Relaxed structures: Mg3Hg2Se5

In Mg3Hg2Se5, every Hg atom was replaced by Zn or Cd. Each began in the structure of Mg3Hg2Se5, and the atoms and the lattice relaxed within its symmetry.

Mg3Hg2Se5 (I-4m2), relaxed in vdW-DF-cx (VASP):
{"group": "I-4m2", "cell": {"a": 4.293, "c": 29.939}, "sites": [["Hg", "4e", 0, 0, 0.1972], ["Mg", "2a", 0, 0, 0], ["Mg", "4e", 0, 0, 0.4035], ["Se", "2c", 0, 0.5, 0.25], ["Se", "4f", 0, 0.5, 0.0483], ["Se", "4f", 0, 0.5, 0.6441]]}

Mg3Hg2Se5 (I-4m2), relaxed in SCAN (VASP):
{"group": "I-4m2", "cell": {"a": 4.272, "c": 29.836}, "sites": [["Hg", "4e", 0, 0, 0.1972], ["Mg", "2a", 0, 0, 0], ["Mg", "4e", 0, 0, 0.4034], ["Se", "2c", 0, 0.5, 0.25], ["Se", "4f", 0, 0.5, 0.0483], ["Se", "4f", 0, 0.5, 0.6441]]}

Mg3Hg2Se5 (I-4m2), relaxed in PBEsol+D3 (SIESTA):
{"group": "I-4m2", "cell": {"a": 4.275, "c": 29.357}, "sites": [["Hg", "4e", 0, 0, 0.1972], ["Mg", "2a", 0, 0, 0], ["Mg", "4e", 0, 0, 0.4028], ["Se", "2c", 0, 0.5, 0.25], ["Se", "4f", 0, 0.5, 0.0486], ["Se", "4f", 0, 0.5, 0.6447]]}

Mg3Zn2Se5 (I-4m2), relaxed in PBEsol (our DFT code):
{"group": "I-4m2", "cell": {"a": 4.097, "c": 29.275}, "sites": [["Mg", "2a", 0, 0, 0], ["Mg", "4e", 0, 0, 0.3953], ["Se", "2c", 0, 0.5, 0.25], ["Se", "4f", 0, 0.5, 0.0524], ["Se", "4f", 0, 0.5, 0.6571], ["Zn", "4e", 0, 0, 0.2035]]}

Mg3Zn2Se5 (I-4m2), relaxed in vdW-DF-cx (VASP):
{"group": "I-4m2", "cell": {"a": 4.117, "c": 29.366}, "sites": [["Mg", "2b", 0, 0, 0.5], ["Mg", "4e", 0, 0, 0.1045], ["Se", "2d", 0, 0.5, 0.75], ["Se", "4f", 0, 0.5, 0.1566], ["Se", "4f", 0, 0.5, 0.5523], ["Zn", "4e", 0, 0, 0.2966]]}

Mg3Zn2Se5 (I-4m2), relaxed in SCAN (VASP):
{"group": "I-4m2", "cell": {"a": 4.103, "c": 29.202}, "sites": [["Mg", "2a", 0, 0, 0], ["Mg", "4e", 0, 0, 0.3958], ["Se", "2c", 0, 0.5, 0.25], ["Se", "4f", 0, 0.5, 0.0521], ["Se", "4f", 0, 0.5, 0.6562], ["Zn", "4e", 0, 0, 0.2031]]}

Mg3Zn2Se5 (I-4m2), relaxed in PBEsol+D3 (SIESTA):
{"group": "I-4m2", "cell": {"a": 4.101, "c": 29.061}, "sites": [["Mg", "2b", 0, 0, 0.5], ["Mg", "4e", 0, 0, 0.1046], ["Se", "2d", 0, 0.5, 0.75], ["Se", "4f", 0, 0.5, 0.1567], ["Se", "4f", 0, 0.5, 0.5524], ["Zn", "4e", 0, 0, 0.2965]]}

Mg3Cd2Se5 (I-4m2), relaxed in HSE06 (our DFT code):
{"group": "I-4m2", "cell": {"a": 4.27, "c": 30.059}, "sites": [["Cd", "4e", 0, 0, 0.1977], ["Mg", "2a", 0, 0, 0], ["Mg", "4e", 0, 0, 0.4029], ["Se", "2c", 0, 0.5, 0.25], ["Se", "4f", 0, 0.5, 0.0485], ["Se", "4f", 0, 0.5, 0.6453]]}

Mg3Cd2Se5 (I-4m2), relaxed in vdW-DF-cx (VASP):
{"group": "I-4m2", "cell": {"a": 4.268, "c": 29.971}, "sites": [["Cd", "4e", 0, 0, 0.3021], ["Mg", "2b", 0, 0, 0.5], ["Mg", "4e", 0, 0, 0.0974], ["Se", "2d", 0, 0.5, 0.75], ["Se", "4f", 0, 0.5, 0.1456], ["Se", "4f", 0, 0.5, 0.5487]]}

Mg3Cd2Se5 (I-4m2), relaxed in SCAN (VASP):
{"group": "I-4m2", "cell": {"a": 4.252, "c": 29.947}, "sites": [["Cd", "4e", 0, 0, 0.1977], ["Mg", "2a", 0, 0, 0], ["Mg", "4e", 0, 0, 0.403], ["Se", "2c", 0, 0.5, 0.25], ["Se", "4f", 0, 0.5, 0.0485], ["Se", "4f", 0, 0.5, 0.645]]}

Mg3Cd2Se5 (I-4m2), relaxed in PBEsol+D3 (SIESTA):
{"group": "I-4m2", "cell": {"a": 4.231, "c": 29.716}, "sites": [["Cd", "4e", 0, 0, 0.3016], ["Mg", "2b", 0, 0, 0.5], ["Mg", "4e", 0, 0, 0.098], ["Se", "2d", 0, 0.5, 0.75], ["Se", "4f", 0, 0.5, 0.1464], ["Se", "4f", 0, 0.5, 0.549]]}

Mg3Cd2Se5 (I-4m2), held on the lattice of Mg3Hg2Se5, relaxed in HSE06 (our DFT code):
{"group": "I-4m2", "cell": {"a": 4.286, "c": 30.029}, "sites": [["Cd", "4e", 0, 0, 0.3023], ["Mg", "2b", 0, 0, 0.5], ["Mg", "4e", 0, 0, 0.0971], ["Se", "2d", 0, 0.5, 0.75], ["Se", "4f", 0, 0.5, 0.1453], ["Se", "4f", 0, 0.5, 0.5485]]}

Mg3Cd2Se5 (I-4m2), held on the lattice of Mg3Hg2Se5, relaxed in PBEsol (our DFT code):
{"group": "I-4m2", "cell": {"a": 4.275, "c": 29.779}, "sites": [["Cd", "4e", 0, 0, 0.1982], ["Mg", "2a", 0, 0, 0], ["Mg", "4e", 0, 0, 0.4022], ["Se", "2c", 0, 0.5, 0.25], ["Se", "4f", 0, 0.5, 0.0489], ["Se", "4f", 0, 0.5, 0.6463]]}

Mg3Cd2Se5 (I-4m2), held on the lattice of Mg3Hg2Se5, relaxed in r2SCAN (our DFT code):
{"group": "I-4m2", "cell": {"a": 4.285, "c": 30.021}, "sites": [["Cd", "4e", 0, 0, 0.3023], ["Mg", "2b", 0, 0, 0.5], ["Mg", "4e", 0, 0, 0.0971], ["Se", "2d", 0, 0.5, 0.75], ["Se", "4f", 0, 0.5, 0.1452], ["Se", "4f", 0, 0.5, 0.5486]]}

Mg3Cd2Se5 (I-4m2), held on the lattice of Mg3Hg2Se5, relaxed in vdW-DF-cx (VASP):
{"group": "I-4m2", "cell": {"a": 4.293, "c": 29.943}, "sites": [["Cd", "4e", 0, 0, 0.198], ["Mg", "2a", 0, 0, 0], ["Mg", "4e", 0, 0, 0.4026], ["Se", "2c", 0, 0.5, 0.25], ["Se", "4f", 0, 0.5, 0.0487], ["Se", "4f", 0, 0.5, 0.6457]]}

Mg3Cd2Se5 (I-4m2), held on the lattice of Mg3Hg2Se5, relaxed in SCAN (VASP):
{"group": "I-4m2", "cell": {"a": 4.272, "c": 29.837}, "sites": [["Cd", "4e", 0, 0, 0.1975], ["Mg", "2a", 0, 0, 0], ["Mg", "4e", 0, 0, 0.4031], ["Se", "2c", 0, 0.5, 0.25], ["Se", "4f", 0, 0.5, 0.0485], ["Se", "4f", 0, 0.5, 0.6449]]}

Mg3Cd2Se5 (I-4m2), held on the lattice of Mg3Hg2Se5, relaxed in PBEsol+D3 (SIESTA):
{"group": "I-4m2", "cell": {"a": 4.275, "c": 29.352}, "sites": [["Cd", "4e", 0, 0, 0.3016], ["Mg", "2b", 0, 0, 0.5], ["Mg", "4e", 0, 0, 0.0979], ["Se", "2d", 0, 0.5, 0.75], ["Se", "4f", 0, 0.5, 0.1463], ["Se", "4f", 0, 0.5, 0.549]]}
